Relaxed point defects in KCdB3O6 (C2/c)

Each is one defect in a periodic cell, named by the atoms that it adds and removes. Nearby atoms may have rearranged, and its site needn't be the most stable one. Unless it was free, the lattice is the bulk crystal's, which may come from another functional.

B in place of one O atom (B37Cd12K12O71, charge +1), loosely relaxed in r2SCAN:
132
Lattice="-10.8043 -6.6378 0.0472 -10.8043 6.6378 0.0472 -0.0544 -6.6378 -11.9344" pbc="T T T"
O -2.725 -7.577 -11.284
O -9.98 -7.76 -11.162
O -17.193 -7.7 -11.132
O -8.11 -9.18 -10.882
O -15.321 -9.13 -10.849
B -15.918 -7.869 -10.771
B -8.702 -7.919 -10.806
O -11.745 -2.454 -10.835
B -12.282 -1.167 -10.812
O -13.403 -10.529 -10.617
O -17.005 -3.943 -10.593
O -9.883 -3.925 -10.571
B -6.768 -9.4 -10.517
B -13.976 -9.347 -10.495
Cd -10.897 -5.886 -10.429
Cd -18.088 -5.815 -10.374
Cd -3.732 -5.745 -10.446
K -14.362 -3.555 -10.402
B -10.427 -2.732 -10.423
K -10.734 -10.323 -10.333
O -7.939 -6.862 -10.312
O -15.152 -6.815 -10.276
K -7.18 -3.622 -10.339
O -11.482 -0.136 -10.328
O -6.046 -8.297 -10.036
O -13.253 -8.244 -10.022
B -13.785 -6.951 -9.998
B -6.576 -7.003 -9.999
O -9.688 -1.659 -9.901
B -10.153 -0.34 -9.93
O -13.037 -5.876 -9.739
O -5.837 -5.937 -9.686
O -20.187 -5.938 -9.568
O -10.429 -5.55 -8.181
O -3.268 -5.454 -8.16
O -17.711 -5.514 -8.072
O -13.814 -1.165 -7.95
O -6.624 -1.233 -7.878
O -10.215 -7.902 -7.845
B -9.714 -6.596 -7.767
B -13.332 0.129 -7.762
B -16.964 -6.558 -7.714
O -13.613 -3.497 -7.734
O -6.36 -3.563 -7.625
K -1.916 -3.208 -7.577
B -13.088 -2.296 -7.581
Cd -12.547 -5.349 -7.538
K -16.303 -3.218 -7.491
K -9.085 -3.166 -7.497
B -5.854 -2.348 -7.531
O -10.021 -10.225 -7.446
B -9.477 -9.018 -7.442
Cd -5.38 -5.479 -7.405
O -8.43 -6.417 -7.253
Cd -8.975 1.149 -7.332
O -15.669 -6.359 -7.236
O -12.05 0.287 -7.232
O -4.538 -2.09 -7.089
O -8.165 -8.782 -6.999
B -7.607 -7.497 -6.962
B -14.819 -7.43 -7.032
O -11.802 -2.089 -7.049
O -13.505 -7.247 -6.861
B -11.246 -0.809 -6.927
O -6.312 -7.343 -6.689
O -9.968 -0.675 -6.573
O -11.74 -5.405 -5.365
O -4.554 -5.562 -5.197
O -8.096 0.979 -5.143
Cd -12.56 -7.378 -4.888
B -10.485 -5.286 -4.922
O -17.087 -4.167 -4.853
O -9.872 -4.037 -4.92
B -6.819 1.184 -4.803
O -15.227 -2.684 -4.69
O -7.957 -2.679 -4.565
B -14.154 1.276 -4.633
B -15.756 -3.875 -4.502
B -8.543 -3.856 -4.497
K -12.563 -2.888 -4.463
Cd -16.359 -0.827 -4.477
O -9.759 -6.369 -4.417
O -2.91 -4.053 -4.371
K -19.723 -3.09 -4.372
K -5.337 -2.844 -4.391
Cd -9.093 -0.84 -4.409
O -13.275 0.243 -4.314
O -5.997 0.169 -4.313
B -8.402 -6.267 -4.059
O -7.859 -4.98 -4.017
O -15.001 -4.924 -3.953
B -11.973 0.448 -3.853
B -4.658 0.395 -3.942
O -18.491 -0.715 -3.718
B -12.523 2.835 -3.666
O -11.168 -0.581 -3.618
O -3.871 -0.619 -3.575
O -11.598 1.8 -3.602
B -1.41 -2.161 -3.334
O -15.922 -1.115 -2.207
O -1.179 -1.532 -2.124
O -8.666 -1.142 -2.082
O -11.963 -5.728 -1.988
O -15.601 1.225 -1.891
O -8.42 1.226 -1.886
B -11.349 -6.936 -1.817
O -11.816 -3.312 -1.829
B -15.169 -0.097 -1.788
O -8.183 3.569 -1.751
B -7.937 -0.08 -1.735
B -11.295 -4.508 -1.63
K -7.236 -3.483 -1.558
O -4.503 -3.097 -1.598
B -7.669 2.365 -1.568
K -14.532 -3.401 -1.523
B -14.826 2.311 -1.477
Cd -10.789 -1.366 -1.398
Cd -17.98 -1.184 -1.404
Cd -3.683 -1.125 -1.381
O -20.895 -0.401 -1.26
O -13.901 -0.341 -1.258
O -6.635 -0.223 -1.236
K -10.696 2.818 -1.204
O -10.025 -4.66 -1.054
B -9.36 -5.879 -0.978
B -5.832 0.88 -0.952
O -13.54 2.013 -0.985
O -6.39 2.158 -1.04
B -13.043 0.701 -0.924
O -4.54 0.749 -0.655
O -11.769 0.469 -0.617
O -18.882 0.684 -0.621

B in place of one O atom (B37Cd12K12O71, charge +3), loosely relaxed in r2SCAN:
132
Lattice="-10.8043 -6.6378 0.0472 -10.8043 6.6378 0.0472 -0.0544 -6.6378 -11.9344" pbc="T T T"
O -10.023 -7.392 -11.189
O -2.762 -7.441 -11.228
O -17.143 -7.412 -11.111
O -8.193 -8.872 -10.893
B -15.844 -7.582 -10.855
O -15.306 -8.874 -10.826
B -8.726 -7.593 -10.848
B -12.309 -0.957 -10.77
O -11.751 -2.24 -10.679
O -14.989 -6.511 -10.596
Cd -3.73 -5.591 -10.463
O -13.465 -10.339 -10.385
B -13.988 -9.127 -10.419
B -6.883 -9.138 -10.412
O -7.951 -6.532 -10.435
O -9.828 -3.624 -10.369
O -11.514 0.124 -10.411
Cd -18.177 -5.624 -10.334
Cd -10.738 -5.526 -10.283
O -17.17 -3.708 -10.339
K -14.43 -3.337 -10.311
K -7.109 -3.31 -10.304
B -10.428 -2.448 -10.258
K -10.786 -10.023 -10.236
B -13.671 -6.712 -10.178
O -13.206 -8.02 -10.054
O -6.147 -8.032 -9.978
B -6.611 -6.722 -10.049
O -12.889 -5.66 -9.894
B -10.217 -0.04 -9.921
O -9.729 -1.343 -9.782
O -5.845 -5.675 -9.748
O -20.273 -5.62 -9.56
O -10.391 -5.689 -8.062
O -3.281 -5.748 -8.126
O -17.726 -5.777 -8.034
O -13.76 -1.472 -7.973
O -10.208 -8.049 -7.824
B -9.664 -6.769 -7.75
O -6.625 -1.496 -7.788
B -13.299 -0.163 -7.841
B -16.958 -6.82 -7.722
K -1.99 -3.423 -7.599
Cd -12.549 -5.661 -7.488
Cd -5.427 -5.723 -7.474
O -13.587 -3.776 -7.501
K -16.312 -3.482 -7.516
K -9.053 -3.353 -7.47
B -13.037 -2.575 -7.51
O -15.614 -6.624 -7.356
O -8.334 -6.633 -7.355
B -5.861 -2.59 -7.36
O -11.975 0.022 -7.417
B -9.522 -9.174 -7.348
O -6.382 -3.798 -7.323
Cd -9.029 1.057 -7.342
O -20.938 -3.7 -7.199
B -7.57 -7.735 -6.981
O -11.738 -2.326 -7.019
B -11.189 -1.041 -6.981
B -14.806 -7.672 -6.948
O -18.983 -2.353 -6.921
O -4.537 -2.32 -6.948
O -13.514 -7.48 -6.616
O -17.084 -0.963 -6.614
O -9.946 -0.84 -6.533
O -11.688 -5.71 -5.296
O -15.383 0.798 -5.175
O -8.263 1.046 -5.148
B -14.108 0.852 -5.006
B -10.418 -5.572 -4.903
O -9.842 -4.298 -4.87
O -17.126 -4.247 -4.806
O -13.267 -0.322 -4.798
B -6.969 1.161 -4.848
O -13.375 2.115 -4.841
Cd -8.801 -0.993 -4.582
O -9.651 -6.651 -4.473
K -12.576 -3.293 -4.535
Cd -13 -7.176 -4.446
B -15.793 -4.099 -4.387
B -8.543 -4.086 -4.39
K -5.34 -3.355 -4.38
O -7.957 -2.904 -4.372
Cd -16.366 -1.118 -4.43
O -6.25 0.029 -4.45
K -19.668 -3.071 -4.289
O -15.199 -2.924 -4.324
B -12.204 0.082 -4.099
B -4.917 0.106 -4.061
B -12.281 1.844 -4.107
B -8.338 -6.482 -4.007
O -15.109 -5.271 -4.026
O -7.841 -5.188 -3.907
O -4.208 -0.976 -3.719
O -18.398 -0.892 -3.61
O -10.989 -0.305 -3.617
O -11.144 2.351 -3.57
B -11.238 1.012 -2.945
O -1.486 -0.932 -2.41
O -12.002 -5.215 -2.159
O -8.581 -0.915 -2.221
O -15.826 -0.909 -2.103
B -11.544 -6.519 -1.969
O -11.788 -2.89 -1.858
O -8.369 1.441 -1.926
B -15.075 0.132 -1.807
B -7.849 0.148 -1.844
O -15.539 1.44 -1.778
B -11.288 -4.116 -1.688
O -13.668 -0.039 -1.57
O -11.493 0.926 -1.566
K -7.21 -3.332 -1.495
K -14.508 -3.232 -1.517
B -7.642 2.563 -1.472
O -8.181 3.764 -1.496
O -10.299 -6.697 -1.381
Cd -3.58 -0.966 -1.416
O -6.55 -0.024 -1.38
B -12.894 1.055 -1.355
B -14.787 2.544 -1.379
O -4.514 -2.909 -1.305
Cd -10.47 -1.365 -1.272
Cd -17.948 -0.969 -1.31
O -13.389 2.302 -1.152
K -10.778 3.755 -1.221
O -10.052 -4.333 -1.071
B -9.484 -5.625 -0.993
B -5.756 1.063 -1.015
O -6.338 2.331 -1.012
O -4.462 0.915 -0.73
O -19.026 0.846 -0.577

B in place of one O atom (B37Cd12K12O71, charge -1), loosely relaxed in r2SCAN:
132
Lattice="-10.8043 -6.6378 0.0472 -10.8043 6.6378 0.0472 -0.0544 -6.6378 -11.9344" pbc="T T T"
O -9.899 -7.253 -11.352
O -17.146 -7.374 -11.176
O -2.782 -7.425 -11.189
B -8.639 -7.446 -10.974
O -8.101 -8.747 -10.894
O -15.317 -8.832 -10.784
B -15.872 -7.544 -10.821
B -12.294 -0.929 -10.833
O -11.73 -2.205 -10.745
O -7.807 -6.391 -10.585
O -11.487 0.169 -10.558
Cd -18.095 -5.513 -10.454
K -10.769 -9.795 -10.386
B -6.825 -9.015 -10.364
O -15.073 -6.478 -10.427
Cd -3.678 -5.567 -10.398
O -13.479 -10.284 -10.28
B -14.019 -9.078 -10.295
Cd -10.934 -5.531 -10.293
K -7.178 -3.246 -10.344
B -10.394 -2.414 -10.339
O -17.121 -3.593 -10.219
O -9.879 -3.622 -10.195
K -14.357 -3.261 -10.15
O -9.616 -1.269 -10.152
B -10.149 0.016 -10.174
B -6.536 -6.6 -10.043
O -6.085 -7.916 -9.92
B -13.786 -6.662 -9.908
O -13.296 -7.972 -9.846
O -20.225 -5.553 -9.793
O -5.782 -5.572 -9.652
O -13.069 -5.628 -9.484
O -17.6 -5.917 -8.176
O -10.45 -5.92 -8.085
O -3.15 -5.89 -8.119
O -10.116 -8.273 -7.932
O -6.523 -1.639 -7.937
B -16.846 -6.965 -7.845
B -9.656 -6.96 -7.835
O -13.722 -1.606 -7.787
B -13.185 -0.311 -7.711
O -8.318 -6.766 -7.472
K -9.085 -3.659 -7.507
Cd -8.968 0.773 -7.534
B -9.378 -9.364 -7.446
O -15.515 -6.797 -7.429
Cd -5.25 -5.76 -7.361
K -16.3 -3.586 -7.448
B -5.828 -2.726 -7.39
Cd -12.574 -5.751 -7.268
O -20.733 -3.915 -7.317
O -6.398 -3.905 -7.267
K -1.807 -3.671 -7.317
B -12.996 -2.724 -7.33
O -11.89 -0.153 -7.273
O -13.65 -3.875 -7.16
O -11.652 -2.578 -7.066
B -14.733 -7.856 -6.967
B -7.508 -7.814 -7.039
O -18.868 -2.46 -6.976
O -4.505 -2.489 -6.968
O -9.704 -1.158 -6.94
B -11.091 -1.264 -6.708
O -13.462 -7.687 -6.599
O -17.046 -0.992 -6.622
O -8.111 0.806 -5.31
O -11.744 -5.96 -5.123
O -11.217 -1.208 -5.13
O -15.402 0.848 -5.072
B -6.832 0.951 -4.98
B -10.445 -5.8 -4.88
O -9.89 -4.517 -4.838
O -17.074 -4.405 -4.836
Cd -8.961 -1.167 -4.728
O -13.349 -0.254 -4.7
O -6.017 -0.138 -4.669
B -14.106 0.916 -4.741
O -9.618 -6.888 -4.619
B -11.944 -0.233 -4.516
O -13.53 2.159 -4.459
Cd -12.688 -7.845 -4.403
B -8.577 -4.286 -4.392
K -12.611 -3.47 -4.397
K -19.752 -3.36 -4.376
Cd -16.27 -1.083 -4.414
B -15.796 -4.182 -4.297
K -5.362 -3.334 -4.319
O -8.046 -3.081 -4.318
O -11.622 3.559 -4.179
B -8.326 -6.707 -4.119
O -15.277 -2.98 -4.146
B -4.736 0.023 -4.129
O -7.841 -5.407 -4.007
B -12.17 2.35 -4.021
O -15.067 -5.312 -3.915
O -4.004 -1.03 -3.77
O -18.397 -1.119 -3.702
B -11.564 0.911 -3.425
O -8.692 -0.685 -2.482
O -1.496 -0.674 -2.172
O -15.912 -0.733 -2.126
B -7.942 0.333 -2.068
O -8.417 1.653 -2.041
B -11.536 -6.249 -1.86
O -12.008 -4.931 -1.902
B -15.219 0.345 -1.753
O -15.76 1.634 -1.781
Cd -10.929 -0.456 -1.654
K -7.443 -2.943 -1.572
O -11.711 -2.59 -1.62
O -6.627 0.134 -1.611
O -10.183 -6.431 -1.544
B -11.225 -3.812 -1.535
K -14.483 -3.062 -1.446
O -4.796 -2.683 -1.406
Cd -18.013 -0.871 -1.383
Cd -3.598 -0.874 -1.429
B -7.715 2.706 -1.437
K -10.983 3.541 -1.399
O -13.906 0.207 -1.31
B -15.056 2.754 -1.318
O -8.284 3.884 -1.275
B -9.376 -5.39 -1.095
O -9.929 -4.104 -1.063
B -5.841 1.157 -1.076
O -6.403 2.437 -1.01
B -13.177 1.27 -0.771
O -13.766 2.542 -0.815
O -18.907 1.046 -0.704
O -4.585 0.958 -0.672
O -11.972 1.101 -0.26

B in place of one O atom (B37Cd12K12O71, charge -3), loosely relaxed in r2SCAN:
132
Lattice="-10.8043 -6.6378 0.0472 -10.8043 6.6378 0.0472 -0.0544 -6.6378 -11.9344" pbc="T T T"
O -17.143 -7.417 -11.218
O -2.741 -7.418 -11.169
B -12.242 -0.954 -10.881
O -15.318 -8.864 -10.76
B -15.883 -7.583 -10.825
O -11.715 -2.245 -10.818
O -8.098 -8.884 -10.694
B -8.737 -7.615 -10.663
O -11.391 0.123 -10.671
O -10.045 -7.536 -10.587
O -7.894 -6.497 -10.521
Cd -18.011 -5.488 -10.489
B -6.756 -9.051 -10.364
O -15.107 -6.505 -10.415
Cd -3.717 -5.567 -10.429
B -10.407 -2.497 -10.364
K -10.778 -10.03 -10.308
O -16.969 -3.6 -10.296
K -7.229 -3.242 -10.325
O -13.49 -10.294 -10.176
B -14.036 -9.092 -10.219
Cd -10.955 -5.613 -10.246
O -9.902 -3.71 -10.246
K -14.305 -3.26 -10.25
B -10.081 -0.075 -10.218
B -6.574 -6.62 -10.118
O -9.6 -1.376 -10.139
O -6.024 -7.906 -10.028
B -13.825 -6.671 -9.879
O -20.136 -5.663 -9.832
O -5.851 -5.544 -9.798
O -13.35 -7.977 -9.748
O -13.103 -5.622 -9.5
O -17.543 -5.83 -8.265
O -3.379 -5.962 -8.197
O -6.531 -1.548 -8.049
B -16.824 -6.888 -7.91
O -10.509 -5.889 -7.911
O -13.911 -1.684 -7.798
B -13.384 -0.382 -7.838
B -9.741 -6.946 -7.662
O -10.244 -8.241 -7.574
O -11.71 -2.606 -7.607
O -12.054 -0.189 -7.594
Cd -8.969 0.709 -7.561
O -6.516 -3.822 -7.454
B -5.899 -2.66 -7.485
B -9.43 -9.355 -7.353
O -15.508 -6.772 -7.434
O -8.361 -6.773 -7.449
Cd -5.408 -5.686 -7.398
O -20.719 -3.934 -7.421
K -9.199 -3.566 -7.447
K -16.289 -3.513 -7.444
B -13.067 -2.777 -7.443
K -1.824 -3.836 -7.306
Cd -12.623 -5.784 -7.213
O -13.671 -3.908 -7.06
B -7.55 -7.81 -7.007
O -4.602 -2.472 -6.976
B -14.774 -7.861 -6.948
O -18.899 -2.459 -6.922
B -11.307 -1.315 -6.932
O -9.913 -1.102 -6.911
O -17.071 -0.974 -6.645
O -13.513 -7.731 -6.548
O -11.911 -1.501 -5.552
O -7.841 0.659 -5.583
O -4.785 -5.417 -5.165
O -11.781 -6.013 -5.05
B -6.654 0.877 -5.074
O -13.727 -0.156 -4.969
B -14.256 1.118 -4.881
B -10.502 -5.701 -4.835
O -17.001 -4.438 -4.85
O -10.086 -4.365 -4.781
B -12.313 -0.389 -4.819
O -5.804 -0.148 -4.651
O -9.559 -6.692 -4.615
Cd -9.524 -0.658 -4.618
O -13.461 2.214 -4.594
Cd -16.15 -0.908 -4.485
Cd -12.548 -8.008 -4.392
B -15.773 -4.124 -4.262
B -8.805 -3.965 -4.324
K -19.68 -3.584 -4.343
K -12.705 -3.591 -4.291
K -5.542 -3.063 -4.283
O -8.4 -2.716 -4.256
B -12.046 2.164 -4.158
B -8.29 -6.391 -4.117
O -15.332 -2.895 -4.108
B -4.564 0.099 -4.072
O -11.503 3.422 -4.099
O -7.959 -5.04 -3.951
B -11.367 0.638 -3.979
O -14.984 -5.21 -3.842
O -3.806 -0.925 -3.685
O -18.276 -0.754 -3.749
O -15.811 -0.733 -2.157
O -1.305 -0.788 -2.084
Cd -10.933 -0.504 -2.055
O -11.908 -5.035 -1.858
B -11.381 -6.332 -1.818
B -15.099 0.319 -1.753
O -15.593 1.621 -1.831
O -8.366 1.61 -1.715
O -11.695 -2.676 -1.645
O -10.01 -6.449 -1.541
B -11.165 -3.871 -1.532
K -7.35 -2.924 -1.507
Cd -17.924 -0.808 -1.47
B -7.936 0.288 -1.466
K -14.416 -2.986 -1.439
O -4.601 -2.709 -1.43
Cd -3.446 -0.853 -1.415
O -8.747 -0.731 -1.366
B -14.864 2.723 -1.372
B -7.59 2.722 -1.409
K -10.839 3.369 -1.448
O -8.135 3.924 -1.439
O -6.525 0.138 -1.322
O -13.835 0.124 -1.213
B -9.254 -5.369 -1.102
O -9.854 -4.112 -1.06
B -5.696 1.206 -1.021
O -6.25 2.497 -1.037
O -13.574 2.474 -0.877
B -13.014 1.18 -0.816
O -4.399 1.048 -0.73
O -18.774 1.112 -0.72
O -11.776 0.986 -0.39

B in place of one O atom (B37Cd12K12O71, charge +2, atomic moments summing to 0.6 μB), loosely relaxed in r2SCAN:
132
Lattice="-10.8043 -6.6378 0.0472 -10.8043 6.6378 0.0472 -0.0544 -6.6378 -11.9344" pbc="T T T"
O -2.72 -7.563 -11.3
O -9.977 -7.756 -11.148
O -17.185 -7.697 -11.14
O -8.104 -9.175 -10.882
O -15.311 -9.127 -10.861
O -11.743 -2.446 -10.863
B -15.911 -7.868 -10.78
B -8.697 -7.915 -10.797
B -12.278 -1.159 -10.823
O -13.389 -10.524 -10.625
O -16.99 -3.933 -10.618
B -6.755 -9.39 -10.543
B -13.969 -9.345 -10.5
O -9.9 -3.932 -10.544
Cd -10.894 -5.894 -10.398
Cd -18.068 -5.808 -10.368
Cd -3.72 -5.726 -10.437
K -14.347 -3.583 -10.379
B -10.435 -2.732 -10.416
K -10.72 -10.312 -10.313
O -7.936 -6.858 -10.305
O -15.144 -6.814 -10.283
K -7.19 -3.606 -10.334
O -11.486 -0.133 -10.324
O -6.022 -8.278 -10.098
O -13.25 -8.246 -10.012
B -13.782 -6.955 -9.993
B -6.566 -6.991 -10.025
O -9.7 -1.662 -9.889
B -10.154 -0.341 -9.929
O -13.033 -5.884 -9.722
O -5.828 -5.922 -9.715
O -20.18 -5.939 -9.582
O -3.276 -5.483 -8.156
O -10.442 -5.575 -8.135
O -17.691 -5.529 -8.074
O -13.813 -1.197 -7.948
O -6.631 -1.249 -7.877
O -10.217 -7.926 -7.81
B -13.336 0.099 -7.762
B -16.957 -6.581 -7.717
B -9.721 -6.621 -7.729
O -13.609 -3.532 -7.706
O -6.387 -3.583 -7.616
K -1.91 -3.224 -7.636
B -13.086 -2.326 -7.571
Cd -12.563 -5.391 -7.538
K -16.301 -3.22 -7.513
K -9.102 -3.187 -7.502
B -5.872 -2.373 -7.541
O -10.018 -10.248 -7.401
B -9.473 -9.041 -7.414
Cd -5.394 -5.493 -7.432
Cd -8.967 1.123 -7.351
O -15.657 -6.399 -7.23
O -8.437 -6.437 -7.217
O -12.056 0.268 -7.23
O -4.545 -2.132 -7.113
O -8.154 -8.803 -6.993
B -14.824 -7.48 -7.028
O -11.799 -2.108 -7.047
B -7.605 -7.515 -6.947
B -11.247 -0.825 -6.927
O -13.51 -7.307 -6.792
O -6.306 -7.355 -6.684
O -9.972 -0.685 -6.562
O -11.773 -5.386 -5.302
O -4.547 -5.571 -5.207
O -8.088 0.959 -5.151
B -10.505 -5.305 -4.874
O -17.06 -4.203 -4.859
O -9.884 -4.069 -4.915
B -6.824 1.165 -4.794
Cd -12.909 -7.068 -4.711
O -15.202 -2.716 -4.668
B -14.142 1.296 -4.69
O -2.882 -3.993 -4.525
B -15.73 -3.908 -4.518
B -8.558 -3.886 -4.489
K -12.533 -2.802 -4.457
O -7.981 -2.705 -4.536
Cd -16.364 -0.853 -4.486
O -9.809 -6.398 -4.352
K -19.657 -3.137 -4.379
K -5.399 -2.932 -4.429
Cd -9.083 -0.858 -4.413
O -13.253 0.303 -4.304
O -6.03 0.147 -4.246
B -8.426 -6.303 -4.043
O -14.976 -4.991 -4.001
O -7.881 -5.018 -4.022
B -4.702 0.368 -3.918
B -11.948 0.514 -3.864
B -12.519 2.882 -3.819
O -18.511 -0.751 -3.723
O -11.578 1.9 -3.667
O -11.135 -0.488 -3.592
O -3.915 -0.667 -3.533
B -1.411 -2.136 -3.32
O -1.104 -1.483 -2.224
O -15.914 -1.125 -2.229
O -8.649 -1.125 -2.077
O -11.914 -5.694 -2.033
O -15.599 1.213 -1.934
O -8.411 1.243 -1.882
B -11.288 -6.876 -1.82
O -11.785 -3.278 -1.844
B -15.163 -0.105 -1.811
O -4.513 -3.114 -1.694
B -7.926 -0.062 -1.731
O -8.193 3.588 -1.739
B -11.257 -4.464 -1.638
K -7.255 -3.465 -1.568
B -7.67 2.387 -1.563
K -14.509 -3.372 -1.53
B -14.828 2.296 -1.528
Cd -10.769 -1.335 -1.375
Cd -17.968 -1.177 -1.392
O -13.902 -0.339 -1.263
Cd -3.848 -1.172 -1.244
O -20.883 -0.374 -1.197
O -6.62 -0.197 -1.229
K -10.675 2.796 -1.184
O -10.002 -4.63 -1.041
B -5.828 0.917 -0.956
O -13.541 2.023 -1.032
O -6.384 2.189 -1.047
B -9.33 -5.844 -0.946
B -13.045 0.706 -0.935
O -4.528 0.786 -0.679
O -11.776 0.484 -0.608
O -18.851 0.709 -0.621

B in place of one O atom (B37Cd12K12O71, charge -2, atomic moments summing to 0.5 μB), loosely relaxed in r2SCAN:
132
Lattice="-10.8043 -6.6378 0.0472 -10.8043 6.6378 0.0472 -0.0544 -6.6378 -11.9344" pbc="T T T"
O -2.728 -7.412 -11.207
O -17.166 -7.44 -11.143
B -12.239 -0.951 -10.876
B -15.886 -7.596 -10.806
O -10.027 -7.533 -10.796
O -11.706 -2.241 -10.831
O -15.316 -8.874 -10.744
O -8.104 -8.919 -10.705
B -8.718 -7.64 -10.742
O -7.866 -6.535 -10.567
O -11.399 0.121 -10.598
O -15.094 -6.507 -10.459
Cd -3.683 -5.567 -10.432
Cd -18.052 -5.539 -10.387
B -10.406 -2.498 -10.355
K -10.751 -10.028 -10.295
B -6.773 -9.101 -10.333
Cd -10.919 -5.619 -10.331
O -9.888 -3.71 -10.293
K -14.329 -3.258 -10.275
K -7.204 -3.291 -10.309
O -13.465 -10.291 -10.182
B -14.019 -9.093 -10.234
O -17.002 -3.658 -10.236
B -6.556 -6.67 -10.127
B -10.102 -0.083 -10.115
O -6.032 -7.963 -9.999
B -13.798 -6.666 -9.953
O -9.62 -1.385 -10.04
O -13.319 -7.968 -9.806
O -5.825 -5.598 -9.808
O -20.159 -5.676 -9.707
O -13.065 -5.612 -9.607
O -3.341 -5.935 -8.181
O -17.579 -5.816 -8.099
O -10.469 -5.866 -8.008
O -6.556 -1.541 -7.954
B -16.843 -6.885 -7.808
O -13.853 -1.66 -7.84
B -13.344 -0.351 -7.828
O -10.217 -8.215 -7.666
B -9.707 -6.921 -7.733
O -11.65 -2.553 -7.586
O -8.335 -6.753 -7.478
O -6.493 -3.836 -7.456
K -9.176 -3.529 -7.475
B -13.012 -2.757 -7.503
B -5.89 -2.666 -7.461
O -12.025 -0.15 -7.514
B -9.434 -9.329 -7.352
O -15.504 -6.773 -7.4
Cd -5.391 -5.704 -7.421
K -16.255 -3.499 -7.408
Cd -8.979 0.768 -7.437
Cd -12.589 -5.806 -7.313
O -20.752 -3.9 -7.344
K -1.85 -3.778 -7.343
O -13.609 -3.908 -7.182
B -14.756 -7.869 -6.962
B -7.541 -7.795 -7.017
O -4.581 -2.481 -6.981
O -18.904 -2.438 -6.917
B -11.286 -1.287 -6.882
O -9.897 -1.059 -6.779
O -13.478 -7.746 -6.61
O -17.067 -0.968 -6.632
O -11.913 -1.499 -5.499
O -8.092 0.757 -5.287
O -11.774 -6.035 -5.142
O -4.803 -5.45 -5.147
B -10.504 -5.731 -4.879
O -13.748 -0.184 -4.873
B -6.836 0.928 -4.921
O -17.123 -4.403 -4.768
O -10.083 -4.396 -4.813
B -12.347 -0.395 -4.808
B -14.29 1.099 -4.836
O -9.571 -6.724 -4.618
O -5.976 -0.126 -4.601
O -13.504 2.21 -4.561
Cd -16.202 -0.927 -4.46
Cd -9.542 -0.833 -4.521
Cd -12.625 -7.976 -4.426
K -12.765 -3.667 -4.379
B -15.851 -4.126 -4.26
B -8.825 -4.012 -4.302
K -19.656 -3.295 -4.272
K -5.59 -3.085 -4.287
O -8.414 -2.762 -4.213
B -12.101 2.208 -4.151
B -8.317 -6.424 -4.08
O -15.362 -2.909 -4.146
B -4.689 0.087 -4.1
O -11.549 3.442 -4.124
O -15.068 -5.232 -3.892
O -7.991 -5.075 -3.895
B -11.431 0.656 -3.93
O -3.921 -0.949 -3.761
O -18.31 -0.787 -3.698
O -1.373 -0.734 -2.193
O -15.828 -0.727 -2.13
O -11.907 -4.986 -1.955
Cd -10.753 -0.503 -1.979
B -11.427 -6.299 -1.886
O -11.623 -2.631 -1.761
B -15.09 0.322 -1.769
O -15.586 1.625 -1.809
O -8.293 1.57 -1.734
B -11.14 -3.844 -1.605
O -10.078 -6.463 -1.539
K -7.295 -3.071 -1.463
K -14.354 -2.941 -1.466
O -8.565 -0.798 -1.525
Cd -3.487 -0.819 -1.454
B -7.797 0.266 -1.534
O -8.138 3.896 -1.458
O -4.567 -2.711 -1.408
Cd -17.927 -0.829 -1.402
B -14.832 2.723 -1.375
B -7.559 2.708 -1.418
K -10.846 3.469 -1.443
O -13.782 0.125 -1.332
O -6.397 0.165 -1.345
B -9.304 -5.407 -1.07
O -9.866 -4.128 -1.064
B -5.614 1.263 -1.028
O -6.214 2.531 -1.034
B -12.969 1.175 -0.909
O -13.527 2.465 -0.923
O -4.313 1.131 -0.745
O -18.846 1.039 -0.631
O -11.714 0.977 -0.519
